Relaxed structures from a DFT study of an O vacancy near the interface of Al2O3 on cation-terminated In0.5Ga0.5As(001)

They can include metastable forms and reference structures, such as a clean host or a free molecule. Learned potentials proposed many of the starting structures, and made any amorphous part.

A periodic cell (Al116As96Ga56H4In56O195, charge -1, net moment 1 μB), relaxed in HSE06:
523
Lattice="11.849 11.7451 0 -11.849 11.7451 0 0.4268 0.5867 31.418" pbc="T T T"
In -5.344 5.626 0.045
In 0.435 11.922 0.038
Ga -2.754 3.14 0.107
O -3.991 10.596 0.119
O 7.881 10.612 0.123
In -11.363 11.861 0.075
Ga 2.682 15.008 0.212
Ga -5.613 17.627 0.197
Ga 2.665 3.415 0.279
In -0.436 6.644 0.282
In -0.472 18.367 0.315
In -5.716 11.826 0.44
In 6.14 11.81 0.448
Ga -8.938 9.175 0.845
Ga -2.891 9.285 0.843
Ga 2.906 9.237 0.897
Ga 8.929 9.266 0.859
As 4.378 16.502 1.535
As 4.295 4.913 1.577
As -1.596 4.743 1.667
As -4.338 13.632 1.678
As 7.641 13.563 1.67
As -1.707 16.557 1.697
As 1.682 1.706 1.823
As -4.331 7.48 1.759
As 7.399 7.554 1.777
As 1.654 13.444 1.84
As 1.536 19.234 1.829
As 1.495 7.554 1.862
As -1.343 10.831 1.865
As 10.531 10.781 1.878
As -7.436 10.653 1.993
As 4.423 10.703 2.045
In 0.044 3.247 3.124
In -0.019 15.018 3.05
In 5.924 15.038 3.083
In -6.026 15.075 3.069
Ga 9.02 12.126 3.238
Ga -2.893 12.187 3.182
Ga 3.095 17.855 3.202
Ga -2.966 6.107 3.263
Ga 3.011 6.161 3.259
In -5.865 8.998 3.276
In 5.979 9.058 3.349
In 0.029 9.2 3.323
Ga -3.021 17.931 3.26
In 0.073 20.882 3.316
Ga -8.852 12.122 3.396
Ga 2.981 12.16 3.416
As -4.24 10.582 4.619
As 1.642 16.406 4.614
As -1.543 1.874 4.72
As -4.332 4.653 4.704
As 1.631 4.673 4.682
As -7.519 7.632 4.739
As -1.57 7.629 4.693
As 7.624 10.608 4.684
As -7.443 13.606 4.74
As -1.578 13.643 4.687
As 4.449 13.603 4.74
As -4.381 16.428 4.677
As -1.587 19.399 4.703
As 4.301 7.667 4.768
As -10.177 10.572 4.794
As 1.66 10.597 4.808
In 0.057 6.178 6.141
Ga -2.922 9.125 6.142
In -5.839 12.045 6.108
In 0.002 12.121 6.136
In 0.069 17.913 6.093
In 0.034 0.343 6.157
Ga -2.931 3.259 6.203
Ga 2.996 3.258 6.197
In -5.881 6.17 6.163
In 5.948 6.183 6.165
Ga -8.83 9.115 6.239
Ga 8.947 9.138 6.18
In 6.016 12.059 6.158
Ga -2.965 15.032 6.164
Ga 3.004 15.018 6.161
Ga 2.998 9.137 6.261
As -1.542 4.729 7.641
As -4.286 7.658 7.626
As 7.558 7.662 7.629
As -7.434 10.607 7.639
As -1.555 10.602 7.609
As 10.309 10.606 7.642
As -4.279 13.51 7.635
As 1.642 13.537 7.628
As -1.543 16.478 7.608
As 4.371 16.467 7.645
As 1.63 19.37 7.642
As 1.639 1.779 7.655
As 4.366 4.724 7.656
As 1.624 7.637 7.667
As 4.408 10.614 7.658
As 7.581 13.515 7.674
In 0.042 3.247 9.112
Ga -2.904 6.199 9.093
Ga 3.01 6.178 9.115
In -5.872 9.12 9.109
In 0.02 9.13 9.09
In 5.977 9.12 9.117
Ga -2.907 12.048 9.1
Ga 8.953 12.048 9.129
Ga -8.824 12.056 9.1
Ga 3.014 12.072 9.098
In -5.871 14.991 9.092
In 0.039 15.001 9.087
In 5.975 15.002 9.105
Ga -2.898 17.943 9.077
Ga 3.013 17.923 9.104
In 0.039 20.859 9.091
As -4.261 4.731 10.567
As 1.633 4.73 10.577
As -1.534 7.639 10.584
As 4.397 7.62 10.581
As -10.212 10.581 10.554
As -4.26 10.568 10.577
As 1.63 10.59 10.551
As 7.589 10.566 10.588
As -7.46 13.529 10.571
As -1.527 13.51 10.574
As 4.384 13.534 10.573
As 10.324 13.51 10.6
As -4.257 16.471 10.551
As 1.632 16.476 10.566
As -1.531 19.378 10.579
As 4.397 19.365 10.575
Ga -2.885 3.269 12.027
Ga 3.01 3.262 12.007
Ga -2.913 9.08 12.043
Ga 2.981 9.083 11.978
Ga 8.942 9.075 12.043
In -5.825 12.083 12.019
In 6.022 12.087 12.02
Ga -2.883 15.011 12.012
Ga 3.006 15.013 12.005
Ga 2.985 20.824 11.981
In -5.828 6.189 12.073
In 0.066 6.189 12.08
In 6.025 6.181 12.065
In 0.06 12.041 12.064
In 11.918 12.034 12.072
In 0.068 17.931 12.076
As -7.466 10.545 13.364
As 4.382 10.546 13.362
As 1.639 1.84 13.493
As -1.503 4.685 13.549
As 4.402 4.693 13.488
As -1.549 10.528 13.503
As 10.302 10.524 13.506
As -4.24 13.581 13.489
As 1.636 13.587 13.487
As 7.607 13.58 13.496
As -1.503 16.427 13.542
As 4.399 16.44 13.489
As -4.216 7.613 13.587
As 1.648 7.673 13.555
As -4.214 19.354 13.582
As 1.648 19.416 13.555
Ga -8.788 12.044 14.77
Ga 3.061 12.047 14.764
Ga 3.042 6.15 14.943
In -5.878 9.173 14.888
In 5.973 9.17 14.882
Ga -2.876 12.072 14.901
Ga 8.975 12.07 14.904
Ga 3.041 17.896 14.944
In -5.889 14.974 14.993
In 5.958 14.977 14.995
In 0.073 3.256 15.089
Ga -2.84 6.096 15.079
In -0.054 9.03 15.053
In 0.074 15.003 15.085
Ga -2.84 17.837 15.073
In -0.05 20.774 15.056
As -10.261 10.726 16.228
As 1.59 10.725 16.22
As -4.406 10.785 16.314
As 7.448 10.777 16.315
As -7.332 13.246 16.331
As 4.52 13.243 16.328
As 4.499 7.596 16.377
As 4.496 19.341 16.378
As 1.758 4.724 16.496
As -1.48 13.378 16.483
As 10.37 13.375 16.49
As -4.22 16.309 16.526
As 7.629 16.309 16.529
As 1.761 16.467 16.492
As -1.456 7.467 16.678
As -1.457 19.209 16.676
Ga 2.895 9.076 17.411
Ga 2.893 20.819 17.415
Ga -3.094 9.124 17.492
Ga 8.76 9.123 17.501
Ga -8.771 14.671 17.634
Ga 3.086 14.671 17.63
In -5.446 6.467 17.795
In 6.406 6.468 17.794
In 0.41 0.524 18.017
In 0.414 12.273 18
Ga -2.979 14.593 18.002
Ga 8.871 14.593 18.008
O 1.544 8.01 18.17
O 1.538 19.755 18.169
In 0.498 6.206 18.313
In -5.752 12.155 18.28
In 6.108 12.151 18.277
In 0.493 17.95 18.302
O -4.471 8.176 18.384
O 7.387 8.17 18.396
O 1.636 2.134 18.59
O 1.642 13.879 18.582
O -3.978 13.244 18.915
O 7.876 13.243 18.925
O -7.498 15.081 18.949
O 4.359 15.085 18.945
H -2.22 3.746 19.028
H -2.22 15.491 19.022
O -9.006 10.022 19.1
O 2.848 10.027 19.096
O -3.07 10.155 19.121
O 8.781 10.158 19.129
O 3.408 6.02 19.524
O 3.413 17.773 19.52
Al 1.397 8.991 19.606
O -7.485 12.447 19.592
O 4.379 12.449 19.589
Al 1.391 20.733 19.607
O -6.093 10.259 19.683
O 5.763 10.255 19.685
O 0.762 4.628 19.767
Al 4.612 4.835 19.796
Al -4.604 9.303 19.759
Al 7.251 9.299 19.768
O 0.763 16.375 19.755
Al 4.614 16.585 19.795
O -5.754 17.58 19.783
O 6.1 17.581 19.785
O -0.3 9.339 19.855
O -0.166 11.764 19.916
O 11.679 11.77 19.937
O -0.301 21.09 19.866
Al 1.193 2.964 20.08
Al -1.618 10.633 20.119
Al 10.229 10.635 20.137
Al 4.083 10.792 20.144
Al 1.196 14.71 20.069
Al -7.775 10.791 20.15
O -0.019 6.956 20.467
O -0.023 18.705 20.466
Al -7.434 13.992 20.573
Al 4.426 13.997 20.569
Al -3.787 13.211 20.734
Al 8.066 13.216 20.745
O -0.337 2.498 20.824
O -0.337 14.241 20.806
O -5.531 13.939 20.878
O 6.328 13.949 20.892
Al 3.147 6.81 21.006
O 2.324 8.32 20.956
Al 3.146 18.56 21.003
O 2.31 20.065 20.961
O 2.644 2.933 21.096
O -2.226 12.224 21.093
O 9.623 12.227 21.12
O 2.646 14.68 21.086
Al 0.506 5.514 21.25
O -4.61 8.203 21.186
O 7.239 8.2 21.197
Al 0.51 17.26 21.238
Al -0.794 8.338 21.339
Al -0.795 20.083 21.347
Al -5.605 6.707 21.357
Al 6.245 6.701 21.356
O -2.216 9.536 21.409
O -7.043 15.76 21.375
O 4.805 15.762 21.373
O -2.219 21.273 21.416
O -3.23 14.829 21.481
O 8.622 14.834 21.497
Al -0.376 12.578 21.604
Al 11.468 12.583 21.632
O -8.618 10.619 21.806
O 3.242 10.618 21.799
Al -1.502 3.279 21.946
O -4.451 11.911 21.891
O 7.4 11.918 21.907
Al -1.504 15.021 21.93
Al -5.093 15.413 21.892
Al 6.763 15.423 21.905
O 2.169 5.66 21.997
O 4.604 6.922 21.992
O 2.169 17.405 21.986
O 4.601 18.673 21.987
O 4.368 12.936 22.148
O -0.839 4.903 22.234
O -7.492 12.931 22.158
O -0.832 16.645 22.219
O -4.859 17.163 22.333
O 6.982 17.172 22.344
Al 3.116 4.078 22.445
O -10.555 12.663 22.386
O 1.301 12.665 22.356
Al 3.115 15.828 22.433
O -1.906 7.381 22.462
Al -3.311 8.537 22.483
O 0.397 9.026 22.517
Al 2.212 9.244 22.48
O -1.902 19.123 22.473
Al -3.309 20.278 22.494
O 0.384 20.776 22.537
Al 2.2 20.992 22.483
Al -5.811 12.81 22.585
Al 6.046 12.826 22.594
Al -2.806 11.452 22.769
Al 9.031 11.472 22.802
Al -8.927 12.114 22.812
Al 2.929 12.118 22.787
O -0.919 11.408 22.982
O 10.914 11.417 23.02
O -0.792 2.305 23.25
O -0.789 14.057 23.236
O -5.263 14.407 23.327
O 6.581 14.424 23.348
Al -1.522 6.024 23.49
Al -1.501 17.758 23.483
O 1.647 3.739 23.606
O 2.936 8.089 23.64
O 1.654 15.485 23.599
O 2.927 19.836 23.637
O 4.205 4.752 23.696
O -3.264 9.94 23.651
O 8.588 9.939 23.666
O 4.203 16.5 23.687
Al 1.084 2.05 23.79
Al 3.849 6.55 23.803
O -4.208 7.666 23.814
Al 0.009 10.198 23.801
Al 1.085 13.797 23.758
Al 3.849 18.3 23.807
O -4.198 19.396 23.83
Al -0.002 21.947 23.827
O -2.931 12.862 23.911
O 8.893 12.888 23.947
Al -4.507 5.964 24.029
Al -4.477 17.685 24.013
O 1.832 10.298 24.074
O 1.827 22.055 24.079
O -2.845 5.154 24.229
O -2.825 16.876 24.209
O -5.613 12.172 24.348
O -9.002 13.038 24.35
O 2.856 13.026 24.324
O -0.055 6.347 24.444
O 6.239 12.179 24.351
Al -4.436 13.474 24.542
O -0.048 18.08 24.455
Al 7.388 13.502 24.59
Al 1.222 5.094 24.727
Al 1.236 16.831 24.737
O 5.311 18.543 24.749
O 5.298 6.775 24.776
Al -1.487 13.398 24.894
Al 10.355 13.411 24.907
Al -3.651 8.917 25.08
Al 2.437 8.949 25.109
Al 8.226 8.909 25.096
Al 2.437 20.703 25.104
O 0.284 1.435 25.231
O -0.802 9.512 25.195
O 0.295 13.156 25.188
Al 5.084 16.418 25.237
O -4.995 16.522 25.225
O 6.849 16.524 25.235
O -0.787 21.277 25.249
O 2.669 5.921 25.252
Al -6.767 16.465 25.261
O 2.677 17.67 25.255
O -5.471 9.529 25.39
O 6.399 9.498 25.406
O -2.351 7.535 25.552
O -2.332 19.28 25.555
Al -3.27 4.13 25.716
Al -0.417 7.748 25.712
Al -3.247 15.851 25.684
Al -0.402 19.486 25.726
O -1.572 3.346 25.785
Al -5.724 11.22 25.847
Al 6.139 11.197 25.827
Al 3.771 13.198 25.842
O -1.544 15.072 25.799
Al -6.425 8.145 25.913
Al 5.433 8.122 25.931
Al -8.114 13.241 25.881
O 4.689 14.77 25.93
O -3.937 14.228 25.98
O -7.207 14.823 25.974
O 7.878 14.248 26.052
O 1.275 8.296 26.225
O 3.762 8.711 26.234
O 1.283 20.032 26.219
O 3.756 20.491 26.227
O 1.063 4.298 26.307
O -2.051 12.208 26.256
O 9.791 12.226 26.274
O 1.092 16.021 26.309
O -7.214 11.848 26.524
O 4.636 11.781 26.485
Al -1.53 10.47 26.646
O -3.228 9.684 26.66
O 8.632 9.672 26.691
Al 10.325 10.49 26.709
Al 0.771 1.042 26.844
Al 0.83 12.721 26.771
O 4.555 5.389 26.945
O 4.578 17.095 26.902
Al 2.643 5.096 27.016
O 0.324 11.102 26.963
Al 2.666 16.83 27.028
Al -0.399 3.666 27.097
Al -2.451 6.649 27.07
O -0.686 6.551 27.061
O -5.246 7.456 27.088
O -9.422 13.233 27.114
O 2.468 13.195 27.069
Al -0.344 15.335 27.098
O -0.674 18.296 27.086
Al -2.432 18.391 27.07
O 0.277 22.914 27.074
O 6.568 7.469 27.17
O -4.845 12.027 27.201
O 7.005 12.014 27.184
O -3.121 16.796 27.203
O -3.093 5.033 27.26
Al -3.335 13.009 27.357
Al 8.502 13.011 27.365
Al 2.662 8.065 27.618
Al 2.62 19.815 27.608
Al -6.99 15.435 27.746
Al 4.914 15.384 27.707
O -0.206 13.716 27.817
O -0.266 2.067 27.868
O 1.954 6.439 27.985
Al 7.651 8.842 28.043
Al -4.192 8.85 28.021
O 1.939 18.166 27.995
O -0.987 9.394 28.125
Al 5.631 18.06 28.133
O 3.113 3.81 28.209
Al 5.589 6.357 28.232
O 3.171 15.517 28.171
O -0.995 21.188 28.227
Al -6.389 12.143 28.342
Al 5.474 12.054 28.332
O -5.77 9.675 28.436
O 4.984 13.798 28.412
O 4.188 19.283 28.406
Al 0.292 6.206 28.459
O -2.97 7.471 28.476
O 4.196 7.566 28.484
O 6.078 9.717 28.475
Al 0.462 10.283 28.486
O -6.916 13.863 28.47
O -3.262 14.401 28.454
O 8.82 14.404 28.526
O 6.302 16.343 28.465
O -5.597 16.406 28.53
Al 0.284 17.887 28.492
O -2.971 19.199 28.475
Al -3.879 15.959 28.602
Al 0.391 22.158 28.633
O -0.072 4.495 28.689
O 2.045 9.473 28.683
Al 3.171 13.645 28.7
Al 8.038 15.954 28.728
O -0.057 16.157 28.693
O 1.988 21.268 28.685
O -2.507 12.09 28.834
O 9.273 12.053 28.819
Al -8.747 13.702 28.752
O 3.78 11.848 29.08
O -8.096 11.906 29.122
Al -1.005 12.921 29.227
Al 10.598 13.153 29.232
Al -6.639 8.545 29.427
Al -1.832 8.496 29.436
Al 5.206 8.604 29.498
O 8.466 9.512 29.506
O -3.352 9.564 29.455
Al -1.842 20.207 29.469
O 0.106 11.564 29.636
O -0.361 7.218 29.677
Al -8.787 10.481 29.744
O -0.406 18.894 29.706
O -0.069 23.52 29.727
O -5.66 7.089 29.761
Al 3.026 10.499 29.787
Al -3.72 11.214 29.772
Al 8.105 11.168 29.785
O -5.295 12.045 29.811
O 6.556 12.04 29.824
O 1.744 2.134 29.914
O 6.143 7.143 29.935
O 1.91 13.834 29.906
Al 0.659 3.536 30.028
Al 0.708 15.156 30.014
O -3.526 4.74 30.445
O -0.607 14.04 30.54
O -0.948 2.685 30.566
O -7.655 9.374 30.575
O 4.181 9.419 30.632
H 4.255 15.013 30.738
H -7.708 15.099 30.73
O 1.524 16.33 31.032
O 1.475 4.672 31.069
O -1.429 8.798 31.172
O -9.685 10.799 31.221
O -1.425 20.545 31.194
O 2.182 10.861 31.278
In -3.109 16.167 31.356
